Relaxed structures from a DFT study of MoO2Br2 adsorbed on Mo(110) precovered with 5.3 H per nm²

They can include metastable forms and reference structures, such as a clean host or a free molecule. Learned potentials proposed many of the starting structures, and made any amorphous part.

A slab (Br2H6Mo65O2), relaxed in rev-vdW-DF2 with the first 32 atoms held:
75
Lattice="10.9074 0 0 -3.6358 10.2836 0 0 0 22.5" pbc="T T F"
Mo 0 0 6
Mo 2.727 0 6
Mo 5.454 0 6
Mo 8.181 0 6
Mo -0.909 2.571 6
Mo 1.818 2.571 6
Mo 4.545 2.571 6
Mo 7.272 2.571 6
Mo -1.818 5.142 6
Mo 0.909 5.142 6
Mo 3.636 5.142 6
Mo 6.363 5.142 6
Mo -2.727 7.713 6
Mo 0 7.713 6
Mo 2.727 7.713 6
Mo 5.454 7.713 6
Mo 0.909 1.285 8.226
Mo 3.636 1.285 8.226
Mo 6.363 1.285 8.226
Mo 9.089 1.285 8.226
Mo 0 3.856 8.226
Mo 2.727 3.856 8.226
Mo 5.454 3.856 8.226
Mo 8.181 3.856 8.226
Mo -0.909 6.427 8.226
Mo 1.818 6.427 8.226
Mo 4.545 6.427 8.226
Mo 7.272 6.427 8.226
Mo -1.818 8.998 8.226
Mo 0.909 8.998 8.226
Mo 3.636 8.998 8.226
Mo 6.363 8.998 8.226
Mo 5.455 0.012 10.439
Mo 4.562 2.618 10.428
Mo 3.623 5.161 10.442
Mo 8.171 7.684 10.444
Mo 0.003 0 10.48
Mo 8.174 0.004 10.464
Mo -0.894 2.561 10.461
Mo 1.828 2.571 10.458
Mo 7.286 2.579 10.454
Mo -1.806 5.122 10.463
Mo 0.921 5.14 10.474
Mo 6.37 5.149 10.478
Mo -0.016 7.697 10.466
Mo 2.719 7.725 10.468
Mo 5.446 7.732 10.477
Mo -0.908 10.267 10.467
Mo 6.356 1.287 12.638
Mo 9.097 1.278 12.624
Mo 3.675 1.356 12.571
Mo 0.048 3.782 12.611
Mo 5.456 3.876 12.561
Mo 1.881 6.362 12.607
Mo 4.566 6.414 12.646
Mo 7.274 6.412 12.613
Mo -1.856 8.959 12.636
Mo 6.334 8.971 12.637
Mo 0.888 1.225 12.725
Mo 2.681 3.829 12.738
Mo 8.207 3.86 12.678
Mo -0.872 6.45 12.697
Mo 0.943 8.951 12.685
Mo 3.583 9.007 12.671
H 6.72 2.958 13.699
H 5.099 9.923 13.741
H 9.492 2.945 13.767
H 3.15 5.526 13.777
H 8.556 5.51 13.75
H 6.003 7.298 13.756
O -0.509 8.145 14.033
O -2.523 10.177 14.267
Mo -0.531 10.234 14.484
Br 2.202 9.964 14.965
Br 3.2 2.544 15.109

A slab (Br2H6Mo65O2), relaxed in rev-vdW-DF2 with the first 32 atoms held:
75
Lattice="10.9074 0 0 -3.6358 10.2836 0 0 0 22.5" pbc="T T F"
Mo 0 0 6
Mo 2.727 0 6
Mo 5.454 0 6
Mo 8.181 0 6
Mo -0.909 2.571 6
Mo 1.818 2.571 6
Mo 4.545 2.571 6
Mo 7.272 2.571 6
Mo -1.818 5.142 6
Mo 0.909 5.142 6
Mo 3.636 5.142 6
Mo 6.363 5.142 6
Mo -2.727 7.713 6
Mo 0 7.713 6
Mo 2.727 7.713 6
Mo 5.454 7.713 6
Mo 0.909 1.285 8.226
Mo 3.636 1.285 8.226
Mo 6.363 1.285 8.226
Mo 9.089 1.285 8.226
Mo 0 3.856 8.226
Mo 2.727 3.856 8.226
Mo 5.454 3.856 8.226
Mo 8.181 3.856 8.226
Mo -0.909 6.427 8.226
Mo 1.818 6.427 8.226
Mo 4.545 6.427 8.226
Mo 7.272 6.427 8.226
Mo -1.818 8.998 8.226
Mo 0.909 8.998 8.226
Mo 3.636 8.998 8.226
Mo 6.363 8.998 8.226
Mo 8.205 0.015 10.44
Mo 7.262 2.577 10.447
Mo 3.572 5.097 10.406
Mo 6.373 5.14 10.44
Mo 5.479 7.755 10.448
Mo -0.905 10.274 10.45
Mo 0.023 0.01 10.466
Mo 1.811 2.546 10.469
Mo -0.906 2.577 10.482
Mo 4.539 2.571 10.458
Mo 0.897 5.133 10.459
Mo 9.075 5.166 10.472
Mo -2.728 7.715 10.476
Mo 0.022 7.698 10.498
Mo 2.724 7.707 10.469
Mo 1.817 10.271 10.478
Mo 4.55 6.329 12.474
Mo 3.647 1.228 12.65
Mo 0.901 1.266 12.618
Mo 6.387 1.337 12.608
Mo 9.108 1.301 12.614
Mo 5.451 3.826 12.611
Mo 0.022 3.862 12.62
Mo 2.716 3.884 12.645
Mo 8.094 3.903 12.648
Mo -0.929 6.415 12.636
Mo -1.82 9.006 12.634
Mo 0.903 9.019 12.657
Mo 6.303 8.995 12.704
Mo 3.633 9.132 12.703
Mo 1.786 6.419 12.767
Mo 7.23 6.378 12.793
H -0.386 2.203 13.704
H 7.827 2.206 13.732
H 4.016 2.89 13.694
H -1.275 4.754 13.724
H -2.163 7.379 13.738
H 2.185 0.381 13.775
O 2.243 8.149 14.002
O 5 9.043 14.303
Mo 4.104 7.262 14.526
Br 2.389 5.246 15.13
Br 6.411 6.397 15.405

A slab (Br2H6Mo65O2), relaxed in rev-vdW-DF2 with the first 32 atoms held:
75
Lattice="10.9074 0 0 -3.6358 10.2836 0 0 0 22.5" pbc="T T F"
Mo 0 0 6
Mo 2.727 0 6
Mo 5.454 0 6
Mo 8.181 0 6
Mo -0.909 2.571 6
Mo 1.818 2.571 6
Mo 4.545 2.571 6
Mo 7.272 2.571 6
Mo -1.818 5.142 6
Mo 0.909 5.142 6
Mo 3.636 5.142 6
Mo 6.363 5.142 6
Mo -2.727 7.713 6
Mo 0 7.713 6
Mo 2.727 7.713 6
Mo 5.454 7.713 6
Mo 0.909 1.285 8.226
Mo 3.636 1.285 8.226
Mo 6.363 1.285 8.226
Mo 9.089 1.285 8.226
Mo 0 3.856 8.226
Mo 2.727 3.856 8.226
Mo 5.454 3.856 8.226
Mo 8.181 3.856 8.226
Mo -0.909 6.427 8.226
Mo 1.818 6.427 8.226
Mo 4.545 6.427 8.226
Mo 7.272 6.427 8.226
Mo -1.818 8.998 8.226
Mo 0.909 8.998 8.226
Mo 3.636 8.998 8.226
Mo 6.363 8.998 8.226
Mo 5.455 0.014 10.444
Mo 4.564 2.611 10.417
Mo 8.184 7.683 10.431
Mo 8.168 0.006 10.462
Mo -0.9 2.561 10.456
Mo 1.83 2.577 10.474
Mo 7.281 2.579 10.454
Mo -1.807 5.12 10.46
Mo 0.911 5.142 10.465
Mo 6.367 5.142 10.469
Mo 3.632 5.165 10.46
Mo -0.018 7.696 10.481
Mo 2.722 7.732 10.458
Mo 5.441 7.734 10.482
Mo -3.631 10.282 10.482
Mo -0.906 10.269 10.469
Mo 6.347 1.276 12.634
Mo 9.107 1.282 12.617
Mo 3.676 1.364 12.579
Mo 0.003 3.828 12.639
Mo 5.468 3.877 12.601
Mo 8.224 3.856 12.65
Mo 1.866 6.352 12.634
Mo 4.562 6.415 12.62
Mo 7.291 6.421 12.596
Mo -1.876 8.966 12.646
Mo 6.346 8.968 12.603
Mo 0.88 1.215 12.726
Mo 2.707 3.833 12.69
Mo -0.924 6.465 12.704
Mo 0.92 8.986 12.679
Mo 3.609 8.977 12.712
H 6.731 2.942 13.704
H 5.865 5.509 13.714
H 5.095 9.916 13.724
H 9.493 2.964 13.778
H 1.365 4.774 13.764
H 3.28 7.269 13.759
O -0.526 8.114 14.03
O -2.516 10.187 14.289
Mo -0.534 10.21 14.495
Br 2.212 9.988 14.961
Br 3.234 2.518 15.093

A slab (Br2H6Mo65O2), relaxed in rev-vdW-DF2 with the first 32 atoms held:
75
Lattice="10.9074 0 0 -3.6358 10.2836 0 0 0 22.5" pbc="T T F"
Mo 0 0 6
Mo 2.727 0 6
Mo 5.454 0 6
Mo 8.181 0 6
Mo -0.909 2.571 6
Mo 1.818 2.571 6
Mo 4.545 2.571 6
Mo 7.272 2.571 6
Mo -1.818 5.142 6
Mo 0.909 5.142 6
Mo 3.636 5.142 6
Mo 6.363 5.142 6
Mo -2.727 7.713 6
Mo 0 7.713 6
Mo 2.727 7.713 6
Mo 5.454 7.713 6
Mo 0.909 1.285 8.226
Mo 3.636 1.285 8.226
Mo 6.363 1.285 8.226
Mo 9.089 1.285 8.226
Mo 0 3.856 8.226
Mo 2.727 3.856 8.226
Mo 5.454 3.856 8.226
Mo 8.181 3.856 8.226
Mo -0.909 6.427 8.226
Mo 1.818 6.427 8.226
Mo 4.545 6.427 8.226
Mo 7.272 6.427 8.226
Mo -1.818 8.998 8.226
Mo 0.909 8.998 8.226
Mo 3.636 8.998 8.226
Mo 6.363 8.998 8.226
Mo 5.459 0.01 10.444
Mo 4.568 2.62 10.421
Mo 3.629 5.165 10.433
Mo 8.17 7.69 10.444
Mo 0.002 0.001 10.477
Mo 8.174 0.005 10.467
Mo -0.897 2.561 10.46
Mo 1.822 2.574 10.459
Mo 7.287 2.58 10.451
Mo -1.803 5.125 10.469
Mo 0.924 5.135 10.474
Mo 6.371 5.15 10.478
Mo -0.018 7.697 10.477
Mo 2.722 7.722 10.475
Mo 5.442 7.731 10.481
Mo -0.907 10.265 10.463
Mo 6.357 1.29 12.636
Mo 9.095 1.284 12.62
Mo 3.664 1.352 12.558
Mo 0.069 3.78 12.64
Mo 5.437 3.888 12.564
Mo 1.924 6.309 12.605
Mo 4.552 6.424 12.631
Mo 7.281 6.423 12.609
Mo -1.85 8.977 12.648
Mo 6.34 8.986 12.645
Mo 0.881 1.233 12.721
Mo 2.727 3.821 12.714
Mo 8.187 3.862 12.668
Mo -0.896 6.467 12.721
Mo 0.939 8.938 12.69
Mo 3.581 8.991 12.686
H 6.698 2.966 13.7
H 0.43 5.478 13.72
H 8.544 5.516 13.746
H 6.001 7.315 13.743
H 5.094 9.928 13.743
H 9.49 2.949 13.751
O -0.508 8.185 14.047
O -2.507 10.207 14.277
Mo -0.516 10.269 14.486
Br 2.221 9.991 14.957
Br 3.232 2.595 15.101

A slab (Br2H6Mo65O2), relaxed in rev-vdW-DF2 with the first 32 atoms held:
75
Lattice="10.9074 0 0 -3.6358 10.2836 0 0 0 22.5" pbc="T T F"
Mo 0 0 6
Mo 2.727 0 6
Mo 5.454 0 6
Mo 8.181 0 6
Mo -0.909 2.571 6
Mo 1.818 2.571 6
Mo 4.545 2.571 6
Mo 7.272 2.571 6
Mo -1.818 5.142 6
Mo 0.909 5.142 6
Mo 3.636 5.142 6
Mo 6.363 5.142 6
Mo -2.727 7.713 6
Mo 0 7.713 6
Mo 2.727 7.713 6
Mo 5.454 7.713 6
Mo 0.909 1.285 8.226
Mo 3.636 1.285 8.226
Mo 6.363 1.285 8.226
Mo 9.089 1.285 8.226
Mo 0 3.856 8.226
Mo 2.727 3.856 8.226
Mo 5.454 3.856 8.226
Mo 8.181 3.856 8.226
Mo -0.909 6.427 8.226
Mo 1.818 6.427 8.226
Mo 4.545 6.427 8.226
Mo 7.272 6.427 8.226
Mo -1.818 8.998 8.226
Mo 0.909 8.998 8.226
Mo 3.636 8.998 8.226
Mo 6.363 8.998 8.226
Mo 7.298 2.624 10.439
Mo 0.92 5.128 10.446
Mo 6.383 5.155 10.44
Mo 5.445 7.717 10.446
Mo 1.748 10.231 10.405
Mo 10.886 0.025 10.473
Mo 1.844 2.557 10.501
Mo 4.545 2.566 10.476
Mo 9.992 2.579 10.474
Mo -1.795 5.148 10.464
Mo 3.64 5.123 10.48
Mo -2.723 7.717 10.487
Mo -0.004 7.687 10.469
Mo 2.719 7.72 10.454
Mo -0.923 10.275 10.462
Mo 4.566 10.281 10.45
Mo 6.376 1.187 12.453
Mo 0.869 1.251 12.613
Mo 0.014 3.868 12.647
Mo -0.912 6.409 12.6
Mo 7.288 6.442 12.612
Mo 4.58 6.469 12.593
Mo -1.797 9.001 12.622
Mo 3.634 8.966 12.614
Mo 2.708 3.875 12.683
Mo 8.145 3.851 12.7
Mo 5.463 3.983 12.716
Mo 1.815 6.383 12.65
Mo 0.904 9.002 12.661
Mo 6.293 9.04 12.66
Mo 9.023 1.231 12.808
Mo 3.607 1.289 12.77
H 9.553 2.978 13.727
H -2.186 7.337 13.695
H 6.005 7.361 13.727
H 2.188 8.024 13.721
H -3.1 9.887 13.733
H 1.454 4.787 13.831
O 4.083 2.988 14.02
O 6.801 3.832 14.314
Mo 5.92 2.052 14.526
Br 4.184 0.058 15.117
Br 8.152 0.992 15.411
